Relaxed structures: BiPt on amorphous SiO2

The learned potential PET-MAD made the oxide and the electrode by melting and quenching. DFT then relaxed the atoms toward forces of 0.1 eV/Å.

A periodic stack of oxide and electrode (Bi24O68Pt24Si34), relaxed in r2SCAN:
150
Lattice="10.5 0 0 0 10.5 0 0 0 26.8648" pbc="T T T"
O 6.526 7.566 0.143
O 4.939 5.43 0.452
Si 3.163 8.575 0.534
Si 4.791 3.864 0.819
O 6.305 3.289 0.918
O 8.97 4.043 0.89
Si 10.385 4.858 1.021
Si 5.524 6.777 1.13
O 1.194 3.932 1.275
O 7.016 9.927 1.321
O 4.278 7.77 1.386
O 2.506 9.641 1.54
Si 7.744 3.304 1.68
O 8.176 1.771 1.887
O 2.056 1.656 2.116
O 3.811 3.707 2.11
Si 2.25 3.246 2.294
O 10.206 5.835 2.296
Si 7.79 0.305 2.433
O 6.372 6.384 2.453
Si 2.32 0.19 2.738
O 9.153 10.031 2.782
O 7.448 4.036 3.102
O 3.59 0.331 3.743
O 6.861 0.467 3.741
Si 7.013 5.497 3.652
O 1.116 10.163 3.659
O 1.903 3.701 3.799
Si 9.952 6.368 3.797
O 10.294 7.925 3.821
Si 10.176 9.508 3.906
O 8.388 6.161 4.216
O 4.527 7.668 4.398
O 5.846 5.357 4.788
O 0.508 5.679 4.819
O 10.29 1.952 4.919
Si 1.758 4.689 5.062
Si 6.551 0.439 5.325
O 3.179 5.443 5.321
Si 4.577 6.257 5.268
Si 3.674 0.558 5.35
O 9.646 9.922 5.385
O 5.149 1.23 5.62
O 6.273 9.376 5.749
Si 4.877 8.534 5.774
Si 9.441 0.933 5.936
O 2.403 1.398 5.873
O 7.831 1.107 6.106
Si 0.979 2.145 6.084
O 3.698 9.602 6.09
O 1.353 3.709 6.307
O 4.894 7.132 6.657
O 10.484 1.35 7.168
Bi 0.422 4.277 9.485
Bi 4.049 1.268 9.728
Bi 4.56 5.039 9.802
Bi 2.75 8.527 9.853
Bi 6.491 9.042 10.506
Pt 2.626 3.332 10.624
Bi 10.188 7.496 10.601
Bi 9.515 0.281 10.7
Pt 2.045 6.011 10.864
Bi 7.981 3.181 11.051
Pt 1.683 0.703 11.161
Pt 4.684 7.175 11.482
Pt 5.248 2.911 11.587
Pt 4.159 9.931 11.827
Pt 9.985 4.988 12.014
Pt 6.766 0.724 12.167
Bi 7.373 6.226 12.325
Pt 8.38 8.862 12.561
Bi 0.919 2.854 12.734
Pt 2.51 6.919 13.35
Bi 1.472 9.539 13.322
Bi 4.112 4.698 13.465
Pt 10.324 7.268 13.496
Pt 7.038 3.243 13.704
Bi 4.491 1.354 13.889
Bi 4.947 8.243 14.139
Bi 8.423 0.509 14.34
Pt 9.075 4.939 14.663
Pt 0.489 1.126 14.834
Pt 6.386 5.843 14.854
Pt 2.493 2.966 15.158
Pt 1.444 5.496 15.399
Pt 7.518 8.522 15.396
Pt 1.721 8.137 15.821
Pt 2.779 0.217 15.903
Pt 6.431 1.55 15.958
Pt 4.923 3.882 16.161
Bi 9.692 7.143 16.24
Pt 4.031 6.591 16.348
Bi 0.018 3.309 16.472
Pt 5.178 9.533 16.632
Bi 7.488 3.897 16.892
Bi 0.329 10.305 17.169
Bi 6.398 7.059 17.553
Bi 4.274 1.539 17.749
Bi 2.791 4.592 17.651
Bi 7.625 10.254 17.66
Bi 3.147 8.521 18.085
O 10.171 7.874 19.729
O 0.558 2.429 20.344
O 0.028 5.198 20.489
O 1.306 10.204 20.709
Si 10.051 6.69 20.914
Si 0.253 8.933 20.886
Si 10.446 3.714 21.175
Si 1.203 1.254 21.31
O 8.908 3.368 21.454
O 9.407 9.604 21.493
O 8.571 6.571 21.591
O 2.545 2.005 21.889
O 0.57 7.615 21.869
O 6.367 3.233 22.12
O 3.399 7.348 22.31
O 6.203 7.682 22.31
O 8.01 1.022 22.402
Si 7.86 2.613 22.408
O 0.18 1.094 22.574
O 0.787 3.811 22.572
O 3.196 4.707 22.63
Si 9.349 0.174 22.693
Si 2.32 3.34 22.846
Si 7.526 6.862 22.803
Si 4.784 7.814 23.09
Si 3.161 6.13 23.431
O 6.921 5.522 23.452
Si 6.492 3.996 23.594
O 4.672 9.303 23.682
O 7.87 3.165 23.967
O 8.27 7.66 23.986
O 9.38 10.013 24.145
O 4.541 6.615 24.22
O 2.678 2.866 24.347
O 5.217 3.689 24.5
O 1.957 6.114 24.515
O 4.562 1.109 24.857
Si 9.245 8.584 24.878
Si 4.115 2.633 25.053
O 0.178 7.897 25.061
Si 4.821 10.045 25.108
Si 1.12 6.788 25.746
O 6.32 9.844 25.666
O 3.779 9.411 26.16
O 8.644 8.871 26.348
O 0.201 5.698 26.53
O 3.97 2.998 26.602
O 2.093 7.51 26.819
Si 7.12 9.058 26.829

A periodic stack of oxide and electrode (Bi24O68Pt24Si34), relaxed in r2SCAN:
150
Lattice="10.5 0 0 0 10.5 0 0 0 27.7062" pbc="T T T"
O 4.953 2.155 0.173
O 7.915 9.013 0.719
Si 9.306 8.185 0.902
Si 6.442 9.533 1.099
O 2.896 0.897 1.173
O 10.249 9.296 1.557
O 6.307 0.559 1.737
Si 5.528 1.978 1.67
O 9.539 6.852 1.833
O 6.155 3.408 2.227
O 6.027 8.405 2.155
O 0.721 0.964 2.348
O 1.68 6.668 2.441
O 3.859 5.015 2.53
Si 2.303 1.306 2.664
O 4.229 2.247 2.743
Si 10.236 10.308 2.793
Si 0.139 6.281 2.904
Si 4.779 3.803 3.091
O 0.102 4.666 3.072
Si 3.052 6.273 3.231
O 8.781 0.414 3.276
O 1.883 2.751 3.373
O 4.099 7.477 3.461
Si 5.617 8.009 3.636
O 2.862 0.193 3.739
Si 0.543 3.424 4.032
O 0.316 9.546 4.096
O 9.667 2.606 4.332
O 6.577 6.912 4.396
O 10.261 6.877 4.359
O 5.801 9.352 4.533
Si 8.697 1.334 4.64
O 5.011 4.081 4.642
O 2.558 5.898 4.703
O 7.147 1.73 5.044
Si 3.137 0.18 5.342
O 4.267 1.377 5.487
O 1.113 3.86 5.5
Si 0.226 9.963 5.656
O 9.444 0.472 5.826
O 1.64 0.211 6.034
Si 5.81 1.602 6.037
Si 1.987 5.128 5.987
Si 6.926 6.765 6.003
Si 10.134 7.028 5.961
O 3.862 9.413 6.114
Si 5.502 9.357 6.143
Si 4.974 4.347 6.249
O 8.54 6.67 6.29
O 10.435 8.564 6.435
O 6.068 5.503 6.562
O 3.422 4.684 6.72
O 0.834 6.117 6.652
O 6.089 0.206 6.839
O 6.251 8.063 6.752
O 5.618 2.98 6.885
Bi 8.71 9.848 9.45
Bi 1.872 4.839 9.773
Bi 2.159 0.649 9.853
Bi 9.761 2.515 9.883
Bi 7.811 6.337 10.339
Bi 3.989 6.926 10.467
Bi 5.659 2.721 10.585
Bi 5.474 9.833 10.989
Pt 10.088 5.032 11.171
Pt 7.84 1.24 11.325
Pt 0.084 10.335 11.366
Pt 1.528 2.815 11.52
Pt 2.541 8.937 11.57
Pt 8.139 8.76 11.843
Pt 5.785 5.208 11.868
Pt 3.841 1.275 11.95
Bi 0.125 7.567 12.207
Bi 8.155 3.742 12.671
Bi 3.28 4.42 13.038
Bi 6.124 7.594 13.362
Pt 8.88 0.124 13.661
Bi 0.901 1.372 13.891
Pt 0.61 4.322 13.892
Bi 2.66 8.552 14.281
Pt 3.715 2.107 14.456
Pt 8.581 7.957 14.46
Bi 5.93 0.404 14.714
Pt 0.572 6.914 14.928
Pt 9.182 2.587 15.096
Pt 8.854 5.316 15.067
Bi 6.059 4.208 15.214
Pt 3.058 5.942 15.388
Pt 0.622 9.659 15.84
Pt 4.805 8.372 15.89
Pt 8.319 10.196 16.167
Pt 2.008 1.502 16.5
Pt 6.919 6.679 16.486
Bi 1.135 4.25 16.608
Pt 3.832 3.572 16.703
Pt 7.109 2.094 16.762
Bi 9.503 7.832 17.104
Pt 4.631 0.766 17.171
Bi 9.981 1.253 17.577
Bi 8.391 4.405 17.626
Bi 2.768 9.377 17.577
Bi 4.543 6.121 17.723
Bi 6.447 9.342 17.941
Bi 5.381 2.777 18.75
O 9.24 9.378 20.333
O 1.608 8.563 20.865
O 7.203 7.851 21.166
Si 0.183 9.281 21.19
O 0.583 0.34 21.346
O 4.43 8.374 21.363
O 2.852 6.361 21.546
Si 2.86 7.97 21.728
Si 8.378 8.872 21.665
O 5.421 5.953 21.817
Si 5.768 7.551 21.896
O 1.185 2.708 22.253
Si 3.965 5.574 22.445
O 9.845 8.489 22.395
O 3.454 4.05 22.486
Si 0.692 1.23 22.665
O 7.629 9.812 22.788
Si 2.018 3.735 23.186
O 2.616 8.289 23.313
O 1.151 5.08 23.524
O 6.002 7.953 23.455
O 9.848 1.169 23.634
O 1.597 0.472 23.827
O 3.984 6.182 23.962
Si 6.913 9.129 24.103
O 2.308 3.026 24.601
Si 3.169 7.442 24.603
Si 0.289 0.509 24.843
O 10.028 6.752 24.835
Si 0.795 5.745 24.982
O 5.925 10.08 24.976
O 8.037 8.477 25.07
O 10.393 9.541 25.361
O 1.99 6.739 25.466
Si 9.55 8.146 25.547
O 3.98 8.412 25.601
O 0.468 1.665 25.981
Si 1.425 3.002 25.959
O 0.65 4.451 26.003
Si 4.768 9.74 26.089
O 3.708 0.456 26.339
O 2.501 2.784 27.136
O 9.687 7.769 27.109
Si 3.478 1.552 27.525
O 5.496 9.459 27.505
